Relaxed structures: Pm-3m NbIr3(100) on P63/mmc Co(10-10)

2 cells of NbIr3(100) on 3 of Co(10-10), with [010] along [0001]; the film is strained by +3.0% and −4.9% in the plane and +1.0% along its normal. The learned potential PET-MAD placed the film on the substrate, for up to three pairs of terminations. DFT then relaxed up to 6 Å on each side of the interface, with the rest of the substrate held and the rest of the film rigid, and the same atoms of each slab alone.

The interface (36 Co, 18 Ir and 6 Nb atoms), relaxed in r2SCAN+rVV10:
60
Lattice="0 4.0027 0 -7.3988 0 0 0 0 38.4" pbc="T T F"
Co -6.166 3.002 7.64
Co -3.699 3.002 7.64
Co -1.233 3.002 7.64
Co -4.933 1.001 8.352
Co -2.466 1.001 8.352
Co 0 1.001 8.352
Co -4.933 3.002 9.776
Co -2.466 3.002 9.776
Co 0 3.002 9.776
Co -6.166 1.001 10.488
Co -3.699 1.001 10.488
Co -1.233 1.001 10.488
Co -6.166 3.002 11.912
Co -3.699 3.002 11.912
Co -1.233 3.002 11.912
Co -4.933 1.001 12.623
Co -2.466 1.001 12.623
Co 0 1.001 12.623
Co -7.381 2.995 14.057
Co -4.924 2.999 14.062
Co -2.472 2.996 14.057
Co -1.231 0.992 14.726
Co -6.147 0.993 14.753
Co -3.705 0.993 14.76
Co -6.119 2.989 16.244
Co -1.226 2.982 16.17
Co -3.714 2.991 16.257
Co -7.379 0.969 16.789
Co -2.464 0.967 16.817
Co -4.916 0.983 16.923
Co -7.397 2.973 18.284
Co -2.414 2.974 18.319
Co -4.918 3.04 18.564
Co -1.197 0.919 18.839
Co -6.212 1.041 18.949
Co -3.604 1.052 18.997
Nb -6.832 3.43 20.934
Nb -3.162 3.432 20.948
Ir -4.991 1.47 21.059
Ir -1.309 1.47 21.084
Ir -6.85 1.434 22.944
Ir -4.998 3.444 22.934
Ir -3.143 1.435 22.963
Ir -1.294 3.458 22.951
Ir -4.996 1.442 24.933
Ir -1.292 1.444 24.935
Nb -6.843 3.446 24.947
Nb -3.145 3.447 24.945
Ir -6.843 1.442 26.892
Ir -3.144 1.442 26.892
Ir -4.994 3.446 26.868
Ir -1.295 3.446 26.868
Ir -4.993 1.445 28.865
Ir -1.294 1.445 28.865
Nb -6.843 3.448 28.917
Nb -3.143 3.448 28.917
Ir -6.841 1.444 30.734
Ir -3.142 1.444 30.734
Ir -4.992 3.445 30.703
Ir -1.292 3.445 30.703

The strained slab of Pm-3m NbIr3(100) alone (18 Ir and 6 Nb atoms), relaxed in r2SCAN+rVV10:
24
Lattice="0 4.0027 0 -7.3988 0 0 0 0 23.04" pbc="T T F"
Nb -6.824 3.443 6.633
Nb -3.125 3.443 6.633
Ir -4.975 1.44 6.713
Ir -1.275 1.44 6.713
Ir -6.824 1.441 8.582
Ir -3.125 1.441 8.582
Ir -4.975 3.442 8.594
Ir -1.275 3.442 8.594
Ir -4.974 1.441 10.577
Ir -1.275 1.441 10.577
Nb -6.824 3.443 10.574
Nb -3.125 3.443 10.574
Ir -6.824 1.44 12.524
Ir -3.125 1.44 12.524
Ir -4.975 3.443 12.501
Ir -1.276 3.443 12.501
Ir -4.974 1.442 14.498
Ir -1.274 1.442 14.498
Nb -6.824 3.445 14.55
Nb -3.124 3.445 14.55
Ir -4.973 3.442 16.336
Ir -1.273 3.442 16.336
Ir -6.822 1.441 16.367
Ir -3.122 1.441 16.367

The interface (36 Co, 18 Ir and 6 Nb atoms), relaxed in r2SCAN+rVV10:
60
Lattice="0 4.0027 0 -7.3988 0 0 0 0 38.4" pbc="T T F"
Co -6.166 3.002 7.653
Co -3.699 3.002 7.653
Co -1.233 3.002 7.653
Co -4.933 1.001 8.365
Co -2.466 1.001 8.365
Co 0 1.001 8.365
Co -4.933 3.002 9.789
Co -2.466 3.002 9.789
Co 0 3.002 9.789
Co -6.166 1.001 10.501
Co -3.699 1.001 10.501
Co -1.233 1.001 10.501
Co -6.166 3.002 11.925
Co -3.699 3.002 11.925
Co -1.233 3.002 11.925
Co -4.933 1.001 12.637
Co -2.466 1.001 12.637
Co 0 1.001 12.637
Co -7.396 3.005 14.073
Co -4.936 3.006 14.078
Co -2.461 3.007 14.08
Co -6.169 1.008 14.772
Co -3.702 1.008 14.755
Co -1.225 1.008 14.765
Co -6.171 3.007 16.247
Co -3.703 3.021 16.232
Co -1.219 3.014 16.244
Co -2.465 1.03 16.831
Co -7.393 0.993 16.903
Co -4.936 1.018 16.865
Co -4.928 3.036 18.395
Co -2.461 3.072 18.377
Co -7.39 2.962 18.451
Co -1.274 0.981 18.938
Co -3.676 1.15 18.894
Co -6.123 0.905 18.988
Ir -2.028 2.235 20.935
Ir -3.873 0.125 20.976
Ir -0.159 0.197 20.964
Ir -5.71 2.255 20.95
Nb -3.866 2.161 22.81
Nb -0.169 2.211 22.791
Ir -5.715 0.23 22.896
Ir -2.02 0.21 22.878
Ir -3.865 0.217 24.867
Ir -0.168 0.215 24.866
Ir -5.717 2.212 24.858
Ir -2.015 2.211 24.858
Ir -5.717 0.211 26.816
Ir -2.017 0.211 26.816
Nb -3.865 2.213 26.769
Nb -0.166 2.213 26.769
Ir -3.864 0.206 28.801
Ir -0.165 0.206 28.801
Ir -5.716 2.211 28.777
Ir -2.017 2.211 28.777
Ir -5.713 0.206 30.691
Ir -2.014 0.206 30.691
Nb -3.864 2.212 30.706
Nb -0.165 2.212 30.706

The strained slab of Pm-3m NbIr3(100) alone (18 Ir and 6 Nb atoms), relaxed in r2SCAN+rVV10:
24
Lattice="0 4.0027 0 -7.3988 0 0 0 0 23.04" pbc="T T F"
Ir -3.86 0.226 6.663
Ir -0.16 0.226 6.663
Ir -5.71 2.227 6.684
Ir -2.011 2.227 6.684
Nb -3.86 2.228 8.462
Nb -0.16 2.228 8.462
Ir -5.71 0.226 8.559
Ir -2.01 0.226 8.559
Ir -3.86 0.225 10.518
Ir -0.161 0.225 10.518
Ir -5.71 2.226 10.524
Ir -2.01 2.227 10.524
Nb -3.859 2.228 12.432
Nb -0.16 2.228 12.432
Ir -5.711 0.225 12.478
Ir -2.011 0.225 12.478
Ir -5.71 2.225 14.44
Ir -2.011 2.225 14.44
Ir -3.859 0.22 14.464
Ir -0.159 0.22 14.464
Ir -5.707 0.22 16.354
Ir -2.008 0.22 16.354
Nb -3.858 2.227 16.369
Nb -0.159 2.227 16.369
